Relaxed structures from a DFT study of Cu on Mo's site at the coherent twin boundary on (112) in Mo (Im-3m)

They can include metastable forms and reference structures, such as a clean host or a free molecule. Learned potentials proposed many of the starting structures, and made any amorphous part.

A guest at one site (CuMo167), relaxed in r2SCAN with the slip held:
168
Lattice="0 -8.9119 0 8.1861 4.4559 0 0 0 36.1514" pbc="T T T"
Mo 0.904 -6.684 1.241
Mo 3.637 -6.684 1.242
Mo 0.906 -2.228 1.241
Mo 3.632 -2.228 1.241
Mo 6.363 -2.228 1.241
Mo 6.362 2.228 1.244
Mo 2.727 -4.457 2.526
Mo 5.455 -4.453 2.527
Mo 2.727 0.001 2.526
Mo 5.455 -0.003 2.527
Mo 8.185 0.001 2.53
Mo 8.185 4.455 2.53
Mo 1.824 -6.684 3.818
Mo 1.823 -2.228 3.823
Mo 4.55 -2.228 3.82
Mo 7.277 -2.228 3.81
Mo 4.547 2.228 3.834
Mo 7.278 2.228 3.814
Mo 0.919 -4.454 5.093
Mo 3.65 -4.463 5.098
Mo 6.38 -4.454 5.099
Mo 0.919 -0.001 5.093
Mo 3.65 0.007 5.098
Mo 6.38 -0.002 5.099
Mo 0.003 -6.684 6.373
Mo 2.704 -6.684 6.405
Mo 2.723 -2.228 6.379
Mo 5.449 -2.228 6.383
Mo 5.471 2.228 6.397
Mo 8.184 2.228 6.384
Mo 1.829 -4.462 7.646
Mo 4.555 -4.461 7.629
Mo 1.829 0.006 7.646
Mo 4.555 0.005 7.629
Mo 7.307 -4.426 7.655
Mo 7.307 -0.03 7.655
Cu 0.827 -6.684 8.986
Mo 3.629 -6.684 8.986
Mo 0.905 -2.228 8.986
Mo 3.646 -2.228 8.986
Mo 6.288 -2.228 8.986
Mo 6.383 2.228 8.986
Mo 1.829 -4.462 10.326
Mo 4.555 -4.461 10.343
Mo 7.307 -4.426 10.317
Mo 1.829 0.006 10.326
Mo 4.555 0.005 10.343
Mo 7.307 -0.03 10.317
Mo 0.003 -6.684 11.599
Mo 2.704 -6.684 11.567
Mo 2.723 -2.228 11.593
Mo 5.449 -2.228 11.589
Mo 5.471 2.228 11.575
Mo 8.184 2.228 11.588
Mo 0.919 -4.454 12.879
Mo 3.65 -4.463 12.874
Mo 6.38 -4.454 12.873
Mo 0.919 -0.001 12.879
Mo 3.65 0.007 12.874
Mo 6.38 -0.002 12.873
Mo 1.823 -2.228 14.149
Mo 4.547 2.228 14.138
Mo 1.824 -6.684 14.154
Mo 4.55 -2.228 14.152
Mo 7.277 -2.228 14.162
Mo 7.278 2.228 14.158
Mo 2.727 -4.457 15.446
Mo 5.455 -4.453 15.445
Mo 2.727 0.001 15.446
Mo 5.455 -0.003 15.445
Mo 8.185 0.001 15.442
Mo 8.185 4.455 15.442
Mo 0.904 -6.684 16.731
Mo 3.637 -6.684 16.73
Mo 0.906 -2.228 16.731
Mo 3.632 -2.228 16.731
Mo 6.363 -2.228 16.731
Mo 6.362 2.228 16.728
Mo 1.815 -4.456 18.016
Mo 4.544 -4.456 18.018
Mo 7.272 -4.457 18.019
Mo 1.815 0 18.016
Mo 4.544 0 18.018
Mo 7.272 0.001 18.019
Mo 2.724 -6.684 19.303
Mo 2.724 -2.228 19.304
Mo 5.453 -2.228 19.302
Mo 8.183 -2.228 19.303
Mo 5.453 2.228 19.305
Mo 8.182 2.228 19.303
Mo 0.907 -4.456 20.591
Mo 3.636 -4.456 20.591
Mo 6.364 -4.456 20.591
Mo 0.907 0 20.591
Mo 3.636 0 20.591
Mo 6.364 0 20.591
Mo 1.813 -6.684 21.882
Mo 1.812 -2.228 21.882
Mo 4.541 -2.228 21.882
Mo 7.269 -2.228 21.882
Mo 4.541 2.228 21.881
Mo 7.269 2.228 21.882
Mo 2.719 -4.456 23.162
Mo 5.447 -4.456 23.162
Mo 8.176 -4.456 23.162
Mo 2.719 0 23.162
Mo 5.447 0 23.162
Mo 8.176 0 23.162
Mo 0.918 -2.228 24.449
Mo 6.375 2.228 24.45
Mo 0.918 -6.684 24.45
Mo 3.646 -6.684 24.451
Mo 3.646 -2.228 24.45
Mo 6.375 -2.228 24.45
Mo 1.819 -4.455 25.704
Mo 4.548 -4.456 25.704
Mo 7.277 -4.456 25.705
Mo 1.819 0 25.704
Mo 4.548 0 25.704
Mo 7.277 0 25.705
Mo 0.025 -6.684 27.062
Mo 2.756 -6.684 27.062
Mo 0.025 -2.228 27.062
Mo 2.754 -2.228 27.062
Mo 5.482 -2.228 27.062
Mo 5.483 2.228 27.062
Mo 1.819 -4.455 28.419
Mo 4.548 -4.456 28.42
Mo 7.277 -4.456 28.419
Mo 1.819 0 28.419
Mo 4.548 0 28.42
Mo 7.277 0 28.419
Mo 0.918 -6.684 29.673
Mo 3.646 -6.684 29.673
Mo 0.918 -2.228 29.674
Mo 3.646 -2.228 29.673
Mo 6.375 -2.228 29.673
Mo 6.375 2.228 29.674
Mo 2.719 -4.456 30.961
Mo 5.447 -4.456 30.961
Mo 8.176 -4.456 30.961
Mo 2.719 0 30.961
Mo 5.447 0 30.961
Mo 8.176 0 30.961
Mo 1.813 -6.684 32.242
Mo 1.812 -2.228 32.242
Mo 4.541 -2.228 32.242
Mo 7.269 -2.228 32.241
Mo 4.541 2.228 32.243
Mo 7.269 2.228 32.241
Mo 0.907 -4.456 33.532
Mo 3.636 -4.456 33.533
Mo 6.364 -4.456 33.532
Mo 0.907 0 33.532
Mo 3.636 0 33.533
Mo 6.364 0 33.532
Mo 2.724 -6.684 34.82
Mo 2.724 -2.228 34.819
Mo 5.453 -2.228 34.821
Mo 8.183 -2.228 34.821
Mo 5.453 2.228 34.819
Mo 8.182 2.228 34.821
Mo 1.815 -4.456 36.108
Mo 4.544 -4.456 36.105
Mo 7.272 -4.457 36.104
Mo 1.815 0 36.108
Mo 4.544 0 36.105
Mo 7.272 0.001 36.104

A guest at one site (CuMo167), relaxed in r2SCAN with the slip held:
168
Lattice="0 -8.9119 0 8.1861 4.4559 0 0 0 36.1514" pbc="T T T"
Mo 0.907 -6.682 1.244
Mo 3.637 -6.685 1.244
Mo 0.907 -2.229 1.244
Mo 3.637 -2.227 1.244
Mo 6.367 -2.23 1.243
Mo 6.367 2.23 1.243
Mo 2.729 -4.456 2.535
Mo 5.459 -4.456 2.532
Mo 0.001 0 2.528
Mo 2.73 0 2.522
Mo 5.447 0 2.547
Mo 8.181 0 2.528
Mo 1.829 -6.679 3.82
Mo 1.829 -2.233 3.82
Mo 4.56 -2.219 3.822
Mo 7.284 -2.224 3.819
Mo 4.56 2.219 3.822
Mo 7.284 2.224 3.819
Mo 0.919 -4.456 5.1
Mo 3.664 -4.456 5.091
Mo 6.376 -4.456 5.103
Mo 0.912 0 5.066
Mo 3.616 0 5.147
Mo 6.401 0 5.117
Mo 0.026 -6.728 6.403
Mo 2.74 -6.672 6.383
Mo 0.026 -2.184 6.403
Mo 2.74 -2.24 6.383
Mo 5.467 -2.227 6.383
Mo 5.467 2.227 6.383
Mo 1.831 -4.456 7.612
Mo 4.569 -4.456 7.644
Mo 7.292 -4.456 7.649
Cu 1.848 0 7.582
Mo 4.582 0 7.641
Mo 7.307 0 7.646
Mo 0.886 -6.696 8.996
Mo 3.619 -6.706 8.95
Mo 0.886 -2.216 8.996
Mo 3.619 -2.206 8.95
Mo 6.358 -2.227 8.994
Mo 6.358 2.227 8.994
Mo 1.815 -4.456 10.321
Mo 4.528 -4.456 10.334
Mo 1.812 0 10.251
Mo 4.56 0 10.343
Mo 7.282 0 10.341
Mo 7.266 -4.456 10.354
Mo 2.718 -6.696 11.586
Mo 2.718 -2.215 11.586
Mo 5.444 -2.227 11.592
Mo 8.181 -2.23 11.579
Mo 5.444 2.227 11.592
Mo 8.181 2.23 11.579
Mo 0.92 -4.456 12.871
Mo 3.637 -4.456 12.866
Mo 6.367 -4.456 12.878
Mo 0.909 0 12.865
Mo 3.632 0 12.857
Mo 6.377 0 12.878
Mo 1.821 -6.684 14.15
Mo 1.821 -2.228 14.15
Mo 4.549 -2.226 14.156
Mo 7.279 -2.229 14.153
Mo 4.549 2.226 14.156
Mo 7.279 2.229 14.153
Mo 2.726 -4.456 15.443
Mo 5.452 -4.456 15.443
Mo -0.001 0 15.444
Mo 2.722 0 15.443
Mo 5.451 0 15.44
Mo 8.185 0 15.446
Mo 0.907 -6.684 16.732
Mo 3.636 -6.685 16.731
Mo 0.907 -2.228 16.732
Mo 3.636 -2.227 16.731
Mo 6.367 -2.228 16.732
Mo 6.367 2.228 16.732
Mo 1.82 -4.456 18.018
Mo 4.548 -4.456 18.017
Mo 7.276 -4.456 18.016
Mo 1.82 0 18.016
Mo 4.548 0 18.017
Mo 7.275 0 18.016
Mo 0.002 -6.684 19.303
Mo 2.73 -6.684 19.302
Mo 0.002 -2.228 19.303
Mo 2.73 -2.228 19.302
Mo 5.459 -2.228 19.303
Mo 5.459 2.228 19.303
Mo 0.912 -4.456 20.59
Mo 3.641 -4.456 20.591
Mo 6.371 -4.456 20.591
Mo 0.913 0 20.591
Mo 3.642 0 20.59
Mo 6.371 0 20.591
Mo 1.818 -6.684 21.882
Mo 1.818 -2.228 21.882
Mo 4.547 -2.228 21.881
Mo 7.275 -2.228 21.882
Mo 4.547 2.228 21.881
Mo 7.275 2.228 21.882
Mo 2.724 -4.456 23.162
Mo 5.452 -4.456 23.162
Mo 8.182 -4.456 23.162
Mo 2.724 0 23.162
Mo 5.452 0 23.162
Mo 8.182 0 23.162
Mo 0.921 -6.684 24.45
Mo 0.921 -2.228 24.45
Mo 6.379 -2.228 24.45
Mo 6.379 2.228 24.45
Mo 3.65 -6.684 24.45
Mo 3.65 -2.228 24.45
Mo 1.823 -4.456 25.705
Mo 4.551 -4.456 25.705
Mo 7.279 -4.456 25.704
Mo 1.822 0 25.706
Mo 4.551 0 25.705
Mo 7.28 0 25.705
Mo 0.017 -6.684 27.062
Mo 2.745 -6.684 27.062
Mo 0.017 -2.228 27.062
Mo 2.745 -2.228 27.062
Mo 5.476 -2.228 27.063
Mo 5.476 2.228 27.063
Mo 1.809 -4.456 28.42
Mo 4.538 -4.456 28.421
Mo 7.266 -4.456 28.419
Mo 1.808 0 28.422
Mo 4.539 0 28.419
Mo 7.266 0 28.422
Mo 0.91 -6.684 29.675
Mo 3.639 -6.684 29.674
Mo 0.91 -2.228 29.675
Mo 3.639 -2.228 29.674
Mo 6.367 -2.228 29.675
Mo 6.367 2.228 29.675
Mo 2.712 -4.456 30.963
Mo 5.44 -4.456 30.962
Mo 8.169 -4.456 30.965
Mo 2.713 0 30.963
Mo 5.44 0 30.964
Mo 8.17 0 30.963
Mo 1.807 -6.684 32.242
Mo 1.807 -2.228 32.242
Mo 4.537 -2.229 32.244
Mo 7.264 -2.228 32.242
Mo 4.537 2.229 32.244
Mo 7.264 2.228 32.242
Mo 0.903 -4.456 33.536
Mo 3.631 -4.456 33.533
Mo 6.361 -4.456 33.537
Mo 0.904 0 33.533
Mo 3.631 0 33.536
Mo 6.361 0 33.534
Mo 2.723 -6.685 34.823
Mo 2.723 -2.227 34.823
Mo 5.451 -2.227 34.821
Mo 8.181 -2.227 34.821
Mo 5.451 2.227 34.821
Mo 8.181 2.227 34.821
Mo 1.815 -4.456 36.109
Mo 4.541 -4.456 36.11
Mo 7.271 -4.456 36.107
Mo 1.815 0 36.113
Mo 4.546 0 36.109
Mo 7.269 0 36.111

A guest at one site (CuMo167), relaxed in r2SCAN with the slip held:
168
Lattice="0 -8.9119 0 8.1861 4.4559 0 0 0 36.1514" pbc="T T T"
Mo 0.912 -6.684 1.236
Mo 0.911 -2.228 1.245
Mo 3.64 -2.228 1.245
Mo 6.368 -2.228 1.242
Mo 6.367 2.228 1.24
Mo 3.632 -6.684 1.254
Mo 0.002 -4.452 2.526
Mo 2.734 -4.462 2.525
Mo 5.456 -4.458 2.527
Mo 0.002 -0.004 2.526
Mo 2.734 0.006 2.525
Mo 5.456 0.002 2.527
Mo 1.798 -6.684 3.849
Mo 1.829 -2.228 3.811
Mo 4.546 -2.228 3.821
Mo 7.275 -2.228 3.794
Mo 4.575 2.228 3.83
Mo 7.273 2.228 3.815
Mo 3.647 -4.458 5.091
Mo 0.922 -4.435 5.079
Mo 6.4 -4.417 5.117
Mo 0.922 -0.021 5.079
Mo 3.647 0.002 5.091
Mo 6.4 -0.039 5.117
Cu 0.015 -6.684 6.369
Mo 2.739 -6.684 6.367
Mo 2.707 -2.228 6.384
Mo 5.428 -2.228 6.38
Mo 5.454 2.228 6.384
Mo 8.167 2.228 6.374
Mo 1.778 -4.494 7.598
Mo 4.54 -4.457 7.632
Mo 7.26 -4.459 7.646
Mo 1.778 0.038 7.598
Mo 4.54 0.001 7.632
Mo 7.26 0.003 7.646
Mo 0.912 -6.684 8.982
Mo 3.635 -6.684 8.98
Mo 0.897 -2.228 8.975
Mo 3.606 -2.228 8.972
Mo 6.361 -2.228 8.952
Mo 6.347 2.228 8.99
Mo 1.83 -4.461 10.325
Mo 4.557 -4.454 10.34
Mo 7.288 -4.459 10.336
Mo 1.83 0.005 10.325
Mo 4.557 -0.002 10.34
Mo 7.288 0.003 10.336
Mo 2.725 -6.684 11.59
Mo 0 -2.228 11.581
Mo 2.721 -2.228 11.588
Mo 5.457 -2.228 11.585
Mo 8.179 -2.228 11.579
Mo 5.454 2.228 11.595
Mo 0.922 -4.458 12.874
Mo 3.65 -4.453 12.873
Mo 6.381 -4.456 12.875
Mo 0.922 0.002 12.874
Mo 3.65 -0.002 12.873
Mo 6.381 0 12.875
Mo 1.823 -6.684 14.153
Mo 1.825 -2.228 14.154
Mo 4.554 -2.228 14.154
Mo 7.283 -2.228 14.154
Mo 4.553 2.228 14.158
Mo 7.283 2.228 14.155
Mo -0.001 -4.456 15.448
Mo 2.728 -4.455 15.447
Mo 5.456 -4.455 15.446
Mo -0.001 0 15.448
Mo 2.728 -0.001 15.447
Mo 5.456 -0.001 15.446
Mo 0.909 -6.684 16.733
Mo 3.637 -6.684 16.733
Mo 0.908 -2.228 16.734
Mo 3.637 -2.228 16.733
Mo 6.366 -2.228 16.734
Mo 6.366 2.228 16.735
Mo 1.818 -4.456 18.019
Mo 4.547 -4.456 18.02
Mo 7.275 -4.455 18.019
Mo 1.818 0 18.019
Mo 4.547 0 18.02
Mo 7.275 -0.001 18.019
Mo 2.728 -6.684 19.305
Mo 2.727 -2.228 19.304
Mo 5.456 -2.228 19.305
Mo 8.185 -2.228 19.305
Mo 5.456 2.228 19.305
Mo 8.185 2.228 19.305
Mo 0.908 -4.456 20.592
Mo 3.637 -4.456 20.592
Mo 6.366 -4.456 20.592
Mo 0.908 0 20.592
Mo 3.637 0 20.592
Mo 6.366 0 20.592
Mo 1.812 -6.684 21.883
Mo 1.812 -2.228 21.883
Mo 4.541 -2.228 21.883
Mo 7.27 -2.228 21.884
Mo 4.541 2.228 21.884
Mo 7.27 2.228 21.884
Mo 2.717 -4.456 23.163
Mo 5.446 -4.456 23.164
Mo 8.175 -4.456 23.164
Mo 2.717 0 23.163
Mo 5.446 0 23.164
Mo 8.175 0 23.164
Mo 0.914 -6.684 24.451
Mo 3.642 -6.684 24.451
Mo 0.914 -2.228 24.451
Mo 3.643 -2.228 24.451
Mo 6.371 -2.228 24.451
Mo 6.371 2.228 24.452
Mo 1.813 -4.456 25.706
Mo 4.542 -4.456 25.706
Mo 7.271 -4.456 25.706
Mo 1.813 0 25.706
Mo 4.542 0 25.706
Mo 7.271 0 25.706
Mo 0.011 -6.684 27.063
Mo 2.741 -6.684 27.063
Mo 0.012 -2.228 27.064
Mo 2.74 -2.228 27.062
Mo 5.469 -2.228 27.064
Mo 5.47 2.228 27.064
Mo 1.817 -4.457 28.42
Mo 4.546 -4.455 28.42
Mo 7.274 -4.455 28.421
Mo 1.817 0.001 28.42
Mo 4.546 -0.001 28.42
Mo 7.274 -0.001 28.421
Mo 0.919 -6.684 29.676
Mo 3.647 -6.684 29.676
Mo 0.918 -2.228 29.675
Mo 3.646 -2.228 29.676
Mo 6.375 -2.228 29.676
Mo 6.375 2.228 29.675
Mo 2.723 -4.455 30.964
Mo 5.45 -4.456 30.963
Mo 8.18 -4.456 30.962
Mo 2.723 0 30.964
Mo 5.45 0 30.963
Mo 8.18 0.001 30.962
Mo 1.816 -6.684 32.243
Mo 1.815 -2.228 32.243
Mo 4.546 -2.228 32.245
Mo 7.274 -2.228 32.242
Mo 4.546 2.228 32.243
Mo 7.273 2.228 32.244
Mo 0.913 -4.457 33.535
Mo 3.641 -4.456 33.533
Mo 6.371 -4.457 33.532
Mo 0.913 0.001 33.535
Mo 3.641 0 33.533
Mo 6.371 0.001 33.532
Mo 0.001 -6.684 34.825
Mo 2.734 -6.684 34.824
Mo 0.004 -2.228 34.823
Mo 2.731 -2.228 34.823
Mo 5.46 -2.228 34.822
Mo 5.458 2.228 34.825
Mo 1.824 -4.458 36.108
Mo 4.554 -4.454 36.106
Mo 7.28 -4.456 36.11
Mo 1.824 0.002 36.108
Mo 4.554 -0.002 36.106
Mo 7.28 0 36.11

A guest at one site (CuMo167), relaxed in r2SCAN with the slip held:
168
Lattice="0 -8.9119 0 8.1861 4.4559 0 0 0 36.1514" pbc="T T T"
Cu 0.909 -6.684 1.237
Mo 3.66 -6.684 1.232
Mo 0.91 -2.228 1.235
Mo 3.638 -2.228 1.237
Mo 6.348 -2.228 1.235
Mo 6.367 2.228 1.229
Mo 2.702 -4.495 2.496
Mo 5.458 -4.455 2.519
Mo 2.702 0.039 2.496
Mo 5.458 0 2.519
Mo 8.178 0.023 2.523
Mo 8.178 4.433 2.523
Mo 1.827 -6.684 3.822
Mo 1.83 -2.228 3.806
Mo 4.53 -2.228 3.792
Mo 7.31 -2.228 3.763
Mo 4.557 2.228 3.805
Mo 7.275 2.228 3.807
Mo 0.916 -4.454 5.082
Mo 3.647 -4.453 5.081
Mo 6.372 -4.449 5.083
Mo 0.916 -0.002 5.082
Mo 3.647 -0.003 5.081
Mo 6.372 -0.007 5.083
Mo 2.72 -6.684 6.371
Mo 2.722 -2.228 6.368
Mo 5.46 -2.228 6.351
Mo 8.176 -2.228 6.371
Mo 5.45 2.228 6.363
Mo 8.179 2.228 6.364
Mo 1.822 -4.455 7.619
Mo 4.548 -4.456 7.62
Mo 7.277 -4.456 7.623
Mo 1.822 -0.001 7.619
Mo 4.548 0 7.62
Mo 7.277 0 7.623
Mo 0.9 -6.684 8.98
Mo 3.63 -6.684 8.975
Mo 0.902 -2.228 8.98
Mo 3.631 -2.228 8.976
Mo 6.357 -2.228 8.976
Mo 6.359 2.228 8.979
Mo 1.825 -4.455 10.337
Mo 4.556 -4.456 10.339
Mo 7.283 -4.455 10.337
Mo 1.825 -0.001 10.337
Mo 4.556 0 10.339
Mo 7.283 -0.001 10.337
Mo 2.723 -6.684 11.59
Mo 2.724 -2.228 11.591
Mo 5.452 -2.228 11.59
Mo 8.18 -2.228 11.591
Mo 5.452 2.228 11.59
Mo 8.181 2.228 11.591
Mo 0.92 -4.455 12.878
Mo 3.649 -4.456 12.878
Mo 6.378 -4.456 12.88
Mo 0.92 0 12.878
Mo 3.649 0 12.878
Mo 6.378 0 12.88
Mo 1.825 -6.684 14.159
Mo 1.824 -2.228 14.159
Mo 4.553 -2.228 14.159
Mo 7.282 -2.228 14.159
Mo 4.553 2.228 14.158
Mo 7.282 2.228 14.158
Mo -0.001 -4.456 15.451
Mo 2.728 -4.456 15.45
Mo 5.456 -4.456 15.45
Mo -0.001 0 15.451
Mo 2.728 0 15.45
Mo 5.456 0 15.45
Mo 0.909 -6.684 16.738
Mo 3.638 -6.684 16.738
Mo 0.909 -2.228 16.737
Mo 3.637 -2.228 16.738
Mo 6.366 -2.228 16.738
Mo 6.366 2.228 16.737
Mo 1.819 -4.456 18.023
Mo 4.548 -4.456 18.023
Mo 7.277 -4.456 18.023
Mo 1.819 0 18.023
Mo 4.548 0 18.023
Mo 7.277 0 18.023
Mo 0 -6.684 19.308
Mo 2.729 -6.684 19.308
Mo 0.001 -2.228 19.308
Mo 2.729 -2.228 19.308
Mo 5.458 -2.228 19.308
Mo 5.458 2.228 19.308
Mo 0.91 -4.456 20.596
Mo 3.639 -4.456 20.595
Mo 6.367 -4.456 20.595
Mo 0.91 0 20.596
Mo 3.639 0 20.595
Mo 6.367 0 20.595
Mo 1.814 -6.684 21.887
Mo 1.814 -2.228 21.887
Mo 4.542 -2.228 21.887
Mo 7.271 -2.228 21.887
Mo 4.542 2.228 21.887
Mo 7.271 2.228 21.887
Mo 2.718 -4.456 23.167
Mo 5.447 -4.456 23.166
Mo 8.176 -4.456 23.167
Mo 2.718 0 23.167
Mo 5.447 0 23.166
Mo 8.176 0 23.167
Mo 0.914 -6.684 24.455
Mo 3.643 -6.684 24.454
Mo 0.914 -2.228 24.455
Mo 3.643 -2.228 24.454
Mo 6.372 -2.228 24.455
Mo 6.372 2.228 24.455
Mo 1.813 -4.456 25.709
Mo 4.543 -4.456 25.708
Mo 7.27 -4.456 25.709
Mo 1.813 0 25.709
Mo 4.543 0 25.708
Mo 7.27 0 25.709
Mo 0.009 -6.684 27.068
Mo 2.736 -6.684 27.065
Mo 0.009 -2.228 27.068
Mo 2.738 -2.228 27.066
Mo 5.467 -2.228 27.067
Mo 5.465 2.228 27.066
Mo 1.814 -4.456 28.425
Mo 4.542 -4.457 28.421
Mo 7.271 -4.457 28.422
Mo 1.814 0 28.425
Mo 4.542 0.001 28.421
Mo 7.271 0.001 28.422
Mo 0.913 -6.684 29.681
Mo 3.647 -6.684 29.681
Mo 0.917 -2.228 29.68
Mo 3.644 -2.228 29.679
Mo 6.372 -2.228 29.679
Mo 6.371 2.228 29.683
Mo 2.722 -4.457 30.967
Mo 5.451 -4.454 30.967
Mo 8.178 -4.456 30.969
Mo 2.722 0.002 30.967
Mo 5.451 -0.002 30.967
Mo 8.178 0 30.969
Mo 1.817 -6.684 32.242
Mo 7.273 -2.228 32.246
Mo 7.272 2.228 32.245
Mo 1.816 -2.228 32.251
Mo 4.544 -2.228 32.252
Mo 4.535 2.228 32.261
Mo 0.913 -4.452 33.535
Mo 3.644 -4.462 33.535
Mo 6.368 -4.459 33.535
Mo 0.913 -0.004 33.535
Mo 3.644 0.006 33.535
Mo 6.368 0.003 33.535
Mo 2.735 -2.228 34.82
Mo 5.453 -2.228 34.822
Mo 8.184 -2.228 34.802
Mo 5.481 2.228 34.833
Mo 8.181 2.228 34.82
Mo 2.7 -6.684 34.864
Mo 4.549 -4.457 36.1
Mo 1.827 -4.437 36.095
Mo 7.305 -4.416 36.125
Mo 1.827 -0.019 36.095
Mo 4.549 0.001 36.1
Mo 7.305 -0.04 36.125

A guest at one site (CuMo167), relaxed in r2SCAN with the slip held:
168
Lattice="0 -8.9119 0 8.1861 4.4559 0 0 0 36.1514" pbc="T T T"
Mo 0.901 -6.663 1.238
Mo 3.609 -6.724 1.209
Mo 0.901 -2.249 1.238
Mo 3.609 -2.188 1.209
Mo 6.367 -2.228 1.232
Mo 6.367 2.228 1.232
Mo 2.733 -4.456 2.515
Mo 5.433 -4.456 2.501
Mo 0.027 0 2.473
Mo 2.726 0 2.534
Mo 5.46 0 2.511
Mo 8.18 0 2.517
Mo 1.821 -6.681 3.803
Mo 1.821 -2.23 3.803
Mo 4.552 -2.231 3.802
Mo 7.275 -2.233 3.804
Mo 4.552 2.231 3.802
Mo 7.275 2.233 3.804
Mo 0.917 -4.456 5.076
Mo 3.647 -4.456 5.082
Mo 6.383 -4.456 5.067
Mo 0.914 0 5.082
Mo 3.649 0 5.08
Mo 6.373 0 5.077
Mo 2.72 -6.684 6.365
Mo 2.72 -2.228 6.365
Mo 5.447 -2.227 6.369
Mo 8.176 -2.229 6.368
Mo 5.447 2.227 6.369
Mo 8.176 2.229 6.368
Mo 1.823 -4.456 7.623
Mo 4.554 -4.456 7.619
Mo 7.278 -4.456 7.62
Mo 1.825 0 7.616
Mo 4.551 0 7.625
Mo 7.281 0 7.623
Mo 0.901 -6.685 8.98
Mo 3.63 -6.683 8.983
Mo 0.901 -2.227 8.98
Mo 3.63 -2.229 8.983
Mo 6.359 -2.227 8.982
Mo 6.359 2.227 8.982
Mo 1.827 -4.456 10.339
Mo 4.555 -4.456 10.337
Mo 7.283 -4.456 10.339
Mo 1.827 0 10.336
Mo 4.556 0 10.339
Mo 7.286 0 10.339
Mo 2.725 -6.684 11.592
Mo 2.725 -2.227 11.592
Mo 5.454 -2.228 11.593
Mo 8.182 -2.228 11.592
Mo 5.454 2.228 11.593
Mo 8.182 2.228 11.592
Mo 0.922 -4.456 12.881
Mo 3.65 -4.456 12.88
Mo 6.378 -4.456 12.88
Mo 0.922 0 12.88
Mo 3.649 0 12.88
Mo 6.379 0 12.881
Mo 1.825 -6.684 14.16
Mo 1.825 -2.228 14.16
Mo 4.554 -2.228 14.16
Mo 7.283 -2.228 14.16
Mo 4.554 2.228 14.16
Mo 7.283 2.228 14.16
Mo 0 -4.456 15.451
Mo 2.728 -4.456 15.452
Mo 5.457 -4.456 15.452
Mo 0 0 15.451
Mo 2.728 0 15.452
Mo 5.457 0 15.451
Mo 0.909 -6.684 16.739
Mo 3.638 -6.684 16.739
Mo 0.909 -2.228 16.739
Mo 3.638 -2.228 16.739
Mo 6.367 -2.228 16.739
Mo 6.367 2.228 16.739
Mo 1.819 -4.456 18.024
Mo 4.548 -4.456 18.024
Mo 7.276 -4.456 18.024
Mo 1.819 0 18.024
Mo 4.548 0 18.024
Mo 7.277 0 18.024
Mo 0 -6.684 19.309
Mo 2.729 -6.684 19.309
Mo 0 -2.228 19.309
Mo 2.729 -2.228 19.309
Mo 5.458 -2.228 19.309
Mo 5.458 2.228 19.309
Mo 0.91 -4.456 20.596
Mo 3.638 -4.456 20.597
Mo 6.367 -4.456 20.596
Mo 0.91 0 20.596
Mo 3.638 0 20.596
Mo 6.367 0 20.596
Mo 1.813 -6.684 21.888
Mo 1.813 -2.228 21.888
Mo 4.542 -2.228 21.888
Mo 7.271 -2.228 21.888
Mo 4.542 2.228 21.888
Mo 7.271 2.228 21.888
Mo 2.717 -4.456 23.167
Mo 5.446 -4.456 23.167
Mo 8.175 -4.456 23.168
Mo 2.717 0 23.168
Mo 5.446 0 23.168
Mo 8.175 0 23.167
Mo 0.913 -6.684 24.456
Mo 3.642 -6.684 24.456
Mo 0.913 -2.227 24.456
Mo 3.642 -2.228 24.456
Mo 6.371 -2.228 24.454
Mo 6.371 2.228 24.454
Mo 1.811 -4.456 25.708
Mo 4.539 -4.456 25.709
Mo 7.268 -4.456 25.709
Mo 1.812 0 25.711
Mo 4.541 0 25.709
Mo 7.269 0 25.71
Mo 0.009 -6.683 27.065
Mo 2.738 -6.685 27.068
Mo 0.009 -2.229 27.065
Mo 2.738 -2.227 27.068
Mo 5.465 -2.229 27.066
Mo 5.465 2.229 27.066
Mo 1.815 -4.456 28.425
Mo 4.544 -4.456 28.425
Mo 7.273 -4.456 28.422
Mo 1.813 0 28.432
Mo 4.546 0 28.428
Mo 7.27 0 28.429
Mo 0.919 -6.684 29.683
Mo 3.648 -6.685 29.679
Mo 0.919 -2.228 29.683
Mo 3.648 -2.227 29.679
Mo 6.377 -2.229 29.679
Mo 6.377 2.229 29.679
Mo 2.721 -4.456 30.971
Mo 5.451 -4.456 30.971
Mo 8.175 -4.456 30.968
Mo 2.724 0 30.965
Mo 5.441 0 30.981
Mo 8.178 0 30.966
Mo 1.818 -6.681 32.245
Mo 1.818 -2.23 32.245
Mo 4.549 -2.223 32.244
Mo 7.272 -2.225 32.245
Mo 4.549 2.223 32.244
Mo 7.272 2.225 32.245
Mo 0.905 -4.456 33.533
Mo 3.645 -4.456 33.53
Mo 6.364 -4.456 33.536
Mo 0.912 0 33.514
Mo 6.391 0 33.546
Mo 3.612 0 33.575
Mo 0.029 -6.724 34.839
Mo 2.737 -6.663 34.81
Mo 0.029 -2.188 34.839
Mo 2.737 -2.249 34.81
Mo 5.458 -2.227 34.816
Mo 5.458 2.227 34.816
Mo 1.819 -4.456 36.1
Mo 4.547 -4.456 36.103
Mo 7.257 -4.456 36.1
Cu 1.819 0 36.1
Mo 4.567 0 36.099
Mo 7.277 0 36.096
